Relaxed structures: Ba4N2HBr

Films of Ba4N2HBr with (11-20) faces were cut to different thicknesses. Each has the bulk's composition, and bare surfaces. Indices refer to the conventional cell of the ordered crystal (R-3m). The in-plane lattice was held at the bulk's, and all atoms relaxed.

The (11-20) surface of Ba4N2HBr (R-3m), 4.0 Å film, relaxed in r2SCAN:
16
Lattice="14.9915 -0.0079 0 -1.1053 6.9753 0 0 0 15.0083" pbc="T T F"
Br 7.496 -0.004 6.198
Ba 12.706 1.584 6.495
Ba 4.748 2.239 6.542
Ba 9.138 4.729 6.542
Ba 1.181 5.383 6.495
H 0 0 7.32
N 3.522 0.34 7.542
N 10.917 3.139 7.466
N 2.969 3.828 7.466
N 10.364 6.627 7.542
H -0.553 3.488 7.688
Ba 9.691 1.241 8.467
Ba 1.733 1.895 8.513
Ba 12.153 5.072 8.513
Ba 4.195 5.726 8.467
Br 6.943 3.484 8.81

The (11-20) surface of Ba4N2HBr (R-3m), 4.0 Å film, relaxed in PBEsol:
16
Lattice="14.8169 0 0 -1.0888 6.8712 0 0 0 15.0083" pbc="T T F"
Br 7.408 0 6.26
Ba 12.572 1.559 6.488
Ba 4.686 2.231 6.538
Ba 9.042 4.64 6.538
Ba 1.156 5.313 6.488
H 0 0 7.356
N 3.467 0.35 7.54
N 10.806 3.085 7.468
N 2.922 3.786 7.468
N 10.261 6.521 7.54
H -0.544 3.436 7.653
Ba 9.587 1.205 8.471
Ba 1.7 1.877 8.52
Ba 12.028 4.994 8.52
Ba 4.141 5.666 8.471
Br 6.864 3.436 8.748

The (11-20) surface of Ba4N2HBr (R-3m), 4.0 Å film, relaxed in r2SCAN+D3(BJ)-ATM:
16
Lattice="14.9291 -0.006 0 -1.0999 6.9409 0 0 0 15.0083" pbc="T T F"
Br 7.465 -0.003 6.195
Ba 12.656 1.574 6.486
Ba 4.729 2.238 6.532
Ba 9.1 4.697 6.532
Ba 1.173 5.361 6.486
H 0 0 7.322
N 3.506 0.346 7.54
N 10.873 3.118 7.468
N 2.956 3.817 7.468
N 10.323 6.589 7.54
H -0.55 3.47 7.686
Ba 9.65 1.226 8.476
Ba 1.723 1.891 8.523
Ba 12.106 5.044 8.523
Ba 4.179 5.709 8.476
Br 6.915 3.467 8.814

The (11-20) surface of Ba4N2HBr (R-3m), 4.0 Å film, relaxed in HSE06:
16
Lattice="15.001 -0.0017 0 -1.1031 6.9615 0 0 0 15.0083" pbc="T T F"
Br 7.5 -0.001 6.189
Ba 12.711 1.584 6.506
Ba 1.187 5.375 6.506
Ba 4.734 2.239 6.555
Ba 9.164 4.721 6.555
H 0 0 7.334
N 3.517 0.342 7.547
N 10.933 3.137 7.461
N 2.965 3.823 7.461
N 10.381 6.617 7.547
H -0.552 3.481 7.674
Ba 9.716 1.24 8.454
Ba 1.739 1.895 8.503
Ba 12.159 5.065 8.503
Ba 4.182 5.72 8.454
Br 6.949 3.48 8.819

The (11-20) surface of Ba4N2HBr (R-3m), 6.0 Å film, relaxed in r2SCAN:
24
Lattice="14.9915 -0.0079 0 -1.1053 6.9753 0 0 0 17.0166" pbc="T T F"
Br 7.496 -0.004 5.983
Ba 9.612 3.424 6.333
Ba 4.274 3.543 6.333
Ba 12.712 0.747 6.579
H -0.553 3.488 6.595
Ba 1.174 6.221 6.579
N 3.313 1.488 6.855
N 10.573 5.479 6.855
H 0 0 8.508
Ba 5.152 0.403 8.508
N 11.297 1.886 8.508
Ba 1.472 2.556 8.508
Br 6.943 3.484 8.508
Ba 12.415 4.412 8.508
N 2.589 5.081 8.508
Ba 8.734 6.565 8.508
N 3.313 1.488 10.161
N 10.573 5.479 10.161
Ba 12.712 0.747 10.438
H -0.553 3.488 10.421
Ba 1.174 6.221 10.438
Ba 9.612 3.424 10.684
Ba 4.274 3.543 10.684
Br 7.496 -0.004 11.034

The (11-20) surface of Ba4N2HBr (R-3m), 6.0 Å film, relaxed in PBEsol:
24
Lattice="14.8169 0 0 -1.0888 6.8712 0 0 0 17.0166" pbc="T T F"
Br 7.408 0 6.034
Ba 9.529 3.283 6.408
Ba 4.199 3.589 6.408
Ba 12.564 0.713 6.597
H -0.544 3.436 6.615
Ba 1.164 6.158 6.597
N 3.269 1.496 6.896
N 10.459 5.375 6.896
H 0 0 8.508
Ba 5.098 0.454 8.508
N 11.123 1.87 8.508
Ba 1.432 2.521 8.508
Br 6.864 3.436 8.508
Ba 12.296 4.35 8.508
N 2.605 5.001 8.508
Ba 8.63 6.417 8.508
N 3.269 1.496 10.12
N 10.459 5.375 10.12
Ba 12.564 0.713 10.42
H -0.544 3.436 10.401
Ba 1.164 6.158 10.42
Ba 9.529 3.283 10.608
Ba 4.199 3.589 10.608
Br 7.408 0 10.983

The (11-20) surface of Ba4N2HBr (R-3m), 6.0 Å film, relaxed in r2SCAN+D3(BJ)-ATM:
24
Lattice="14.9291 -0.006 0 -1.0999 6.9409 0 0 0 17.0166" pbc="T T F"
Br 7.465 -0.003 5.981
Ba 9.568 3.401 6.333
Ba 4.261 3.534 6.333
Ba 12.664 0.754 6.577
H -0.55 3.47 6.578
Ba 1.166 6.181 6.577
N 3.303 1.478 6.854
N 10.526 5.457 6.854
H 0 0 8.508
Ba 5.136 0.398 8.508
N 11.246 1.887 8.508
Ba 1.467 2.533 8.508
Br 6.915 3.467 8.508
Ba 12.362 4.401 8.508
N 2.583 5.048 8.508
Ba 8.693 6.537 8.508
N 3.303 1.478 10.163
N 10.526 5.457 10.163
Ba 12.664 0.754 10.44
H -0.55 3.47 10.438
Ba 1.166 6.181 10.44
Ba 9.568 3.401 10.683
Ba 4.261 3.534 10.683
Br 7.465 -0.003 11.036

The (11-20) surface of Ba4N2HBr (R-3m), 8.0 Å film, relaxed in r2SCAN:
32
Lattice="14.9915 -0.0079 0 -1.1053 6.9753 0 0 0 19.0249" pbc="T T F"
Br 7.496 -0.004 5.806
Ba 4.241 3.269 6.255
Ba 9.645 3.699 6.255
Ba 12.885 0.841 6.465
Ba 1.001 6.127 6.465
H -0.553 3.488 7.082
N 3.276 1.241 7.341
N 10.61 5.726 7.341
N 11.142 2.198 7.619
N 2.744 4.769 7.619
H 0 0 8.194
Br 6.943 3.484 8.161
Ba 9.783 0.098 8.278
Ba 4.103 6.87 8.278
Ba 1.584 2.661 8.658
Ba 12.303 4.307 8.658
Ba 12.855 0.819 10.367
Ba 1.031 6.149 10.367
Ba 4.656 3.382 10.747
Ba 9.23 3.585 10.747
H -0.553 3.488 10.831
Br 7.496 -0.004 10.864
N 3.296 1.282 11.406
N 10.59 5.686 11.406
N 11.162 2.239 11.684
N 2.724 4.729 11.684
H 0 0 11.943
Ba 1.554 2.639 12.56
Ba 12.332 4.328 12.56
Ba 10.198 0.211 12.77
Ba 3.689 6.756 12.77
Br 6.943 3.484 13.219

The (11-20) surface of Ba4N2HBr (R-3m), 8.0 Å film, relaxed in PBEsol:
32
Lattice="14.8169 0 0 -1.0888 6.8712 0 0 0 19.0249" pbc="T T F"
Br 7.408 0 5.94
Ba 4.174 3.229 6.309
Ba 9.554 3.642 6.309
Ba 12.741 0.824 6.505
Ba 0.987 6.047 6.505
H -0.544 3.436 7.147
N 3.225 1.228 7.407
N 10.503 5.644 7.407
N 11.025 2.167 7.676
N 2.703 4.705 7.676
Br 6.864 3.436 8.142
H 0 0 8.179
Ba 9.673 0.094 8.35
Ba 4.055 6.778 8.35
Ba 1.546 2.627 8.714
Ba 12.182 4.244 8.714
Ba 12.726 0.808 10.311
Ba 1.002 6.063 10.311
Ba 4.599 3.342 10.675
Ba 9.129 3.529 10.675
H -0.544 3.436 10.846
Br 7.408 0 10.883
N 3.247 1.269 11.349
N 10.481 5.602 11.349
N 11.047 2.208 11.618
N 2.681 4.663 11.618
H 0 0 11.878
Ba 1.531 2.612 12.52
Ba 12.197 4.26 12.52
Ba 10.098 0.207 12.716
Ba 3.63 6.665 12.716
Br 6.864 3.436 13.085

The (11-20) surface of Ba4N2HBr (R-3m), 8.0 Å film, relaxed in r2SCAN+D3(BJ)-ATM:
32
Lattice="14.9291 -0.006 0 -1.0999 6.9409 0 0 0 19.0249" pbc="T T F"
Br 7.465 -0.003 5.822
Ba 4.222 3.241 6.26
Ba 9.607 3.694 6.26
Ba 12.836 0.854 6.471
Ba 0.993 6.081 6.471
H -0.55 3.47 7.1
N 3.261 1.222 7.353
N 10.568 5.713 7.353
N 11.096 2.202 7.636
N 2.733 4.733 7.636
H 0 0 8.195
Br 6.915 3.467 8.158
Ba 9.739 0.108 8.297
Ba 4.091 6.827 8.297
Ba 1.575 2.633 8.679
Ba 12.255 4.302 8.679
Ba 12.805 0.832 10.346
Ba 1.025 6.103 10.346
Ba 4.641 3.356 10.728
Ba 9.189 3.579 10.728
H -0.55 3.47 10.83
Br 7.465 -0.003 10.866
N 3.283 1.263 11.389
N 10.546 5.672 11.389
N 11.118 2.242 11.672
N 2.711 4.692 11.672
H 0 0 11.925
Ba 1.543 2.611 12.554
Ba 12.286 4.324 12.554
Ba 10.157 0.223 12.765
Ba 3.672 6.712 12.765
Br 6.915 3.467 13.203

The (11-20) surface of Ba4N2HBr (R-3m), 8.0 Å film, relaxed in HSE06:
32
Lattice="15.001 -0.0017 0 -1.1031 6.9615 0 0 0 19.0249" pbc="T T F"
Br 7.5 -0.001 5.771
Ba 4.252 3.265 6.25
Ba 9.646 3.695 6.25
Ba 12.881 0.83 6.452
Ba 1.016 6.13 6.452
H -0.552 3.481 7.044
N 3.282 1.247 7.319
N 10.616 5.713 7.319
N 11.148 2.194 7.58
N 2.75 4.766 7.58
H 0 0 8.185
Ba 9.796 0.106 8.237
Br 6.949 3.48 8.179
Ba 4.101 6.854 8.237
Ba 1.588 2.669 8.606
Ba 12.31 4.291 8.606
Ba 12.862 0.81 10.418
Ba 1.036 6.15 10.418
Br 7.5 -0.001 10.846
Ba 4.653 3.373 10.787
H -0.552 3.481 10.84
Ba 9.245 3.587 10.787
N 3.302 1.285 11.445
N 10.596 5.674 11.445
N 11.168 2.232 11.706
N 2.73 4.728 11.706
H 0 0 11.981
Ba 1.568 2.649 12.572
Ba 12.33 4.31 12.572
Ba 10.198 0.214 12.775
Ba 3.7 6.746 12.775
Br 6.949 3.48 13.254

The (11-20) surface of Ba4N2HBr (R-3m), 10.0 Å film, relaxed in r2SCAN:
40
Lattice="14.9915 -0.0079 0 -1.1053 6.9753 0 0 0 21.0332" pbc="T T F"
Br 7.496 -0.004 5.951
Ba 9.74 3.163 6.331
Ba 4.146 3.804 6.331
Ba 12.84 0.672 6.526
Ba 1.046 6.296 6.526
H -0.553 3.488 6.673
N 3.183 1.608 6.922
N 10.703 5.359 6.922
N 11.22 1.869 8.18
N 2.666 5.098 8.18
H 0 0 8.344
Ba 5.043 0.575 8.339
Br 6.943 3.484 8.261
Ba 8.843 6.393 8.339
Ba 1.45 2.625 8.479
Ba 12.436 4.343 8.479
Br 7.496 -0.004 10.517
Ba 12.71 0.732 10.517
N 3.361 1.581 10.517
Ba 9.58 3.025 10.517
H -0.553 3.488 10.517
Ba 4.307 3.942 10.517
N 10.525 5.386 10.517
Ba 1.176 6.236 10.517
Ba 1.45 2.625 12.554
Ba 12.436 4.343 12.554
H 0 0 12.689
Ba 5.043 0.575 12.695
Ba 8.843 6.393 12.695
Br 6.943 3.484 12.773
N 11.22 1.869 12.853
N 2.666 5.098 12.853
N 3.183 1.608 14.111
N 10.703 5.359 14.111
H -0.553 3.488 14.36
Ba 12.84 0.672 14.507
Ba 1.046 6.296 14.507
Ba 9.74 3.163 14.702
Ba 4.146 3.804 14.702
Br 7.496 -0.004 15.082

The (11-20) surface of Ba4N2HBr (R-3m), 10.0 Å film, relaxed in PBEsol:
40
Lattice="14.8169 0 0 -1.0888 6.8712 0 0 0 21.0332" pbc="T T F"
Br 7.408 0 6.033
Ba 9.627 3.125 6.395
Ba 4.101 3.746 6.395
Ba 12.706 0.692 6.576
Ba 1.022 6.179 6.576
H -0.544 3.436 6.749
N 3.136 1.57 6.995
N 10.592 5.301 6.995
N 11.09 1.867 8.215
N 2.638 5.004 8.215
H 0 0 8.332
Br 6.864 3.436 8.285
Ba 4.992 0.555 8.378
Ba 8.736 6.317 8.378
Ba 1.424 2.567 8.53
Ba 12.304 4.304 8.53
Br 7.408 0 10.517
Ba 12.566 0.756 10.517
N 3.341 1.537 10.517
Ba 9.46 2.989 10.517
H -0.544 3.436 10.517
Ba 4.268 3.882 10.517
N 10.387 5.334 10.517
Ba 1.162 6.115 10.517
Ba 1.424 2.567 12.503
Ba 12.304 4.304 12.503
H 0 0 12.702
Ba 4.992 0.555 12.656
Br 6.864 3.436 12.749
Ba 8.736 6.317 12.656
N 11.09 1.867 12.818
N 2.638 5.004 12.818
N 3.136 1.57 14.038
N 10.592 5.301 14.038
H -0.544 3.436 14.284
Ba 12.706 0.692 14.457
Ba 1.022 6.179 14.457
Ba 9.627 3.125 14.638
Ba 4.101 3.746 14.638
Br 7.408 0 15

The (11-20) surface of Ba4N2HBr (R-3m), 10.0 Å film, relaxed in r2SCAN+D3(BJ)-ATM:
40
Lattice="14.9291 -0.006 0 -1.0999 6.9409 0 0 0 21.0332" pbc="T T F"
Br 7.465 -0.003 5.97
Ba 9.695 3.143 6.341
Ba 4.134 3.792 6.341
Ba 12.796 0.677 6.532
Ba 1.034 6.258 6.532
H -0.55 3.47 6.674
N 3.164 1.601 6.928
N 10.665 5.334 6.928
N 11.176 1.864 8.194
N 2.654 5.071 8.194
Br 6.915 3.467 8.279
H 0 0 8.354
Ba 5.02 0.575 8.352
Ba 8.809 6.36 8.352
Ba 1.438 2.61 8.49
Ba 12.392 4.325 8.49
Br 7.465 -0.003 10.517
Ba 12.674 0.734 10.517
N 3.348 1.57 10.517
Ba 9.544 2.997 10.517
H -0.55 3.47 10.517
Ba 4.285 3.938 10.517
N 10.481 5.365 10.517
Ba 1.156 6.201 10.517
Ba 1.438 2.61 12.543
Ba 12.392 4.325 12.543
H 0 0 12.679
Ba 5.02 0.575 12.681
Ba 8.809 6.36 12.681
N 11.176 1.864 12.839
Br 6.915 3.467 12.754
N 2.654 5.071 12.839
N 3.164 1.601 14.105
N 10.665 5.334 14.105
H -0.55 3.47 14.359
Ba 12.796 0.677 14.501
Ba 1.034 6.258 14.501
Ba 9.695 3.143 14.692
Ba 4.134 3.792 14.692
Br 7.465 -0.003 15.063

The (11-20) surface of Ba4N2HBr (R-3m), 10.0 Å film, relaxed in HSE06:
40
Lattice="15.001 -0.0017 0 -1.1031 6.9615 0 0 0 21.0332" pbc="T T F"
Br 7.5 -0.001 5.915
Ba 9.752 3.176 6.335
Ba 4.145 3.784 6.335
Ba 12.833 0.667 6.528
Ba 1.065 6.293 6.528
H -0.552 3.481 6.674
N 3.194 1.603 6.924
N 10.704 5.357 6.924
N 11.225 1.868 8.167
N 2.673 5.092 8.167
H 0 0 8.332
Ba 5.044 0.564 8.328
Br 6.949 3.48 8.251
Ba 8.854 6.395 8.328
Ba 1.464 2.623 8.469
Ba 12.434 4.337 8.469
Br 7.5 -0.001 10.517
Ba 12.697 0.735 10.517
N 3.348 1.581 10.517
Ba 9.582 3.052 10.517
H -0.552 3.481 10.517
Ba 4.316 3.908 10.517
N 10.55 5.379 10.517
Ba 1.201 6.225 10.517
Ba 1.464 2.623 12.564
Ba 12.434 4.337 12.564
H 0 0 12.702
Ba 5.044 0.564 12.705
Ba 8.854 6.395 12.705
Br 6.949 3.48 12.783
N 11.225 1.868 12.866
N 2.673 5.092 12.866
N 3.194 1.603 14.109
N 10.704 5.357 14.109
H -0.552 3.481 14.359
Ba 12.833 0.667 14.505
Ba 1.065 6.293 14.505
Ba 9.752 3.176 14.699
Ba 4.145 3.784 14.699
Br 7.5 -0.001 15.118
